Relaxed surfaces of NbTe2 (C2/m)

Miller indices refer to the conventional cell with roughly a = 14.7 Å, b = 3.6 Å, c = 9.4 Å, beta = 110.4°. A slab's termination, or an adsorbate's site, needn't be the most stable one. Unless it was free, the lattice is the bulk crystal's, which may come from another functional.

A (20-1) slab (6 Nb and 12 Te atoms), relaxed in RPBE:
18
Lattice="3.6774 0 0 1.8387 9.7259 0 0 0 25.545" pbc="T T F"
Te 1.838 0.929 6.057
Te 3.677 4.003 6.15
Te 1.838 7.347 6.724
Nb 3.677 0.252 8.033
Nb 1.838 2.996 8.126
Nb 3.677 5.738 8.217
Te 3.677 8.369 9.522
Te 3.677 1.989 10.1
Te 1.838 5.062 10.192
Te 1.839 1.085 15.445
Te 1.839 7.738 15.353
Te 3.678 4.431 16.023
Nb 3.678 7.062 17.328
Nb 3.678 0.078 17.419
Nb 1.839 2.821 17.512
Te 1.839 5.452 18.821
Te 3.678 8.797 19.395
Te 3.678 2.145 19.488

A (20-1) slab with H added as an adsorbate (1 H, 12 Nb and 24 Te atoms), relaxed in RPBE with the first 24 atoms held:
37
Lattice="7.3547 0 0 1.8387 9.7259 0 0 0 25.545" pbc="T T F"
Te 1.838 0.929 4.807
Te 5.516 0.929 4.807
Te 3.677 4.003 4.9
Te 7.354 4.003 4.9
Te 1.838 7.347 5.474
Te 5.516 7.347 5.474
Nb 3.677 0.252 6.783
Nb 7.354 0.252 6.783
Nb 1.838 2.996 6.876
Nb 5.516 2.996 6.876
Nb 3.677 5.738 6.967
Nb 7.355 5.738 6.967
Te 3.677 8.369 8.272
Te 7.354 8.369 8.272
Te 3.677 1.989 8.85
Te 7.354 1.989 8.85
Te 1.838 5.062 8.942
Te 5.516 5.062 8.942
Te 1.839 7.738 14.103
Te 5.516 7.738 14.103
Te 1.839 1.085 14.195
Te 5.516 1.085 14.195
Te 3.678 4.431 14.773
Te 7.355 4.431 14.773
Nb 3.711 7.053 16.071
Nb 7.321 7.057 16.07
Nb 3.675 0.06 16.18
Nb 7.361 0.088 16.163
Nb 1.835 2.781 16.294
Nb 5.521 2.833 16.282
Te 1.839 5.429 17.519
Te 5.519 5.451 17.678
Te 7.357 8.763 18.144
Te 3.687 2.119 18.248
Te 3.675 8.76 18.15
Te 7.345 2.115 18.252
H 1.833 5.734 19.203

A (20-1) slab with H added as an adsorbate (1 H, 12 Nb and 24 Te atoms), relaxed in RPBE with the first 24 atoms held:
37
Lattice="7.3547 0 0 1.8387 9.7259 0 0 0 25.545" pbc="T T F"
Te 1.838 0.929 4.807
Te 5.516 0.929 4.807
Te 3.677 4.003 4.9
Te 7.354 4.003 4.9
Te 1.838 7.347 5.474
Te 5.516 7.347 5.474
Nb 3.677 0.252 6.783
Nb 7.354 0.252 6.783
Nb 1.838 2.996 6.876
Nb 5.516 2.996 6.876
Nb 3.677 5.738 6.967
Nb 7.355 5.738 6.967
Te 3.677 8.369 8.272
Te 7.354 8.369 8.272
Te 3.677 1.989 8.85
Te 7.354 1.989 8.85
Te 1.838 5.062 8.942
Te 5.516 5.062 8.942
Te 1.839 7.738 14.103
Te 5.516 7.738 14.103
Te 1.839 1.085 14.195
Te 5.516 1.085 14.195
Te 3.678 4.431 14.773
Te 7.355 4.431 14.773
Nb 3.678 7.037 16.114
Nb 7.356 7.057 16.069
Nb 3.683 0.06 16.167
Nb 7.349 0.06 16.166
Nb 1.836 2.823 16.263
Nb 5.519 2.831 16.253
Te 1.793 5.429 17.639
Te 5.561 5.434 17.639
H 3.681 7.102 17.979
Te 7.354 8.792 18.148
Te 3.696 2.187 18.234
Te 7.335 2.18 18.236
Te 3.677 9.02 18.162

A (20-1) slab with H added as an adsorbate (1 H, 12 Nb and 24 Te atoms), relaxed in RPBE with the first 24 atoms held:
37
Lattice="7.3547 0 0 1.8387 9.7259 0 0 0 25.545" pbc="T T F"
Te 1.838 0.929 4.807
Te 5.516 0.929 4.807
Te 3.677 4.003 4.9
Te 7.354 4.003 4.9
Te 1.838 7.347 5.474
Te 5.516 7.347 5.474
Nb 3.677 0.252 6.783
Nb 7.354 0.252 6.783
Nb 1.838 2.996 6.876
Nb 5.516 2.996 6.876
Nb 3.677 5.738 6.967
Nb 7.355 5.738 6.967
Te 3.677 8.369 8.272
Te 7.354 8.369 8.272
Te 3.677 1.989 8.85
Te 7.354 1.989 8.85
Te 1.838 5.062 8.942
Te 5.516 5.062 8.942
Te 1.839 7.738 14.103
Te 5.516 7.738 14.103
Te 1.839 1.085 14.195
Te 5.516 1.085 14.195
Te 3.678 4.431 14.773
Te 7.355 4.431 14.773
Nb 3.675 7.024 16.091
Nb 7.356 7.052 16.063
Nb 3.673 0.089 16.167
Nb 7.359 0.091 16.165
Nb 1.837 2.831 16.28
Nb 5.519 2.831 16.278
Te 1.696 5.415 17.72
Te 5.655 5.415 17.716
H 3.683 5.938 17.683
Te 3.676 8.794 18.137
Te 7.353 8.787 18.133
Te 7.354 2.134 18.246
Te 3.679 2.152 18.25

A (20-1) slab with H added as an adsorbate (1 H, 12 Nb and 24 Te atoms), relaxed in RPBE with the first 24 atoms held:
37
Lattice="7.3547 0 0 1.8387 9.7259 0 0 0 25.545" pbc="T T F"
Te 1.838 0.929 4.807
Te 5.516 0.929 4.807
Te 3.677 4.003 4.9
Te 7.354 4.003 4.9
Te 1.838 7.347 5.474
Te 5.516 7.347 5.474
Nb 3.677 0.252 6.783
Nb 7.354 0.252 6.783
Nb 1.838 2.996 6.876
Nb 5.516 2.996 6.876
Nb 3.677 5.738 6.967
Nb 7.355 5.738 6.967
Te 3.677 8.369 8.272
Te 7.354 8.369 8.272
Te 3.677 1.989 8.85
Te 7.354 1.989 8.85
Te 1.838 5.062 8.942
Te 5.516 5.062 8.942
Te 1.839 7.738 14.103
Te 5.516 7.738 14.103
Te 1.839 1.085 14.195
Te 5.516 1.085 14.195
Te 3.678 4.431 14.773
Te 7.355 4.431 14.773
Nb 7.359 7.036 16.072
Nb 3.673 7.05 16.09
Nb 0.174 0.092 16.221
Nb 3.507 0.1 16.217
Nb 1.836 2.848 16.309
Nb 5.517 2.799 16.262
H 1.838 0.949 16.776
Te 5.519 5.438 17.567
Te 1.835 5.469 17.646
Te 7.356 8.788 18.079
Te 3.703 2.171 18.289
Te 7.33 2.165 18.292
Te 3.684 8.653 18.285
